Relaxed structures: P63/mmc Ti(0001) on I4/mmm MoSi2(110)

7 cells of Ti(0001) on 3 of MoSi2(110), with [1-540] along [001]; the film is strained by +1.1% and +0.8% in the plane and −0.5% along its normal. The learned potential PET-MAD placed the film on the substrate, for up to three pairs of terminations. DFT then relaxed up to 6 Å on each side of the interface, with the rest of the substrate held and the rest of the film rigid, and the same atoms of each slab alone.

The strained slab of P63/mmc Ti(0001) alone (Ti35), relaxed in r2SCAN+rVV10:
35
Lattice="-6.7666 3.9146 0 -0.0137 -7.8293 0 0 0 22.4" pbc="T T F"
Ti -1.921 -4.848 6.721
Ti -4.823 -4.289 6.721
Ti -2.883 -2.053 6.721
Ti -5.785 -1.493 6.722
Ti -0.944 0.185 6.722
Ti -3.847 0.743 6.722
Ti -6.748 1.304 6.72
Ti -0.631 -5.969 8.86
Ti -3.532 -5.409 8.859
Ti -1.593 -3.172 8.859
Ti -4.495 -2.614 8.859
Ti -2.557 -0.377 8.86
Ti -5.459 0.184 8.86
Ti -6.421 2.978 8.86
Ti -1.917 -4.847 11.203
Ti -4.819 -4.288 11.203
Ti -2.88 -2.051 11.203
Ti -5.782 -1.492 11.203
Ti -0.941 0.186 11.203
Ti -3.843 0.745 11.203
Ti -6.745 1.304 11.203
Ti -0.631 -5.969 13.548
Ti -3.533 -5.41 13.548
Ti -1.593 -3.173 13.548
Ti -4.495 -2.614 13.548
Ti -2.556 -0.377 13.548
Ti -5.458 0.182 13.548
Ti -6.421 2.979 13.548
Ti -1.925 -4.851 15.707
Ti -4.827 -4.292 15.707
Ti -2.887 -2.055 15.707
Ti -5.789 -1.496 15.707
Ti -0.948 0.182 15.707
Ti -3.85 0.741 15.707
Ti -6.752 1.3 15.707
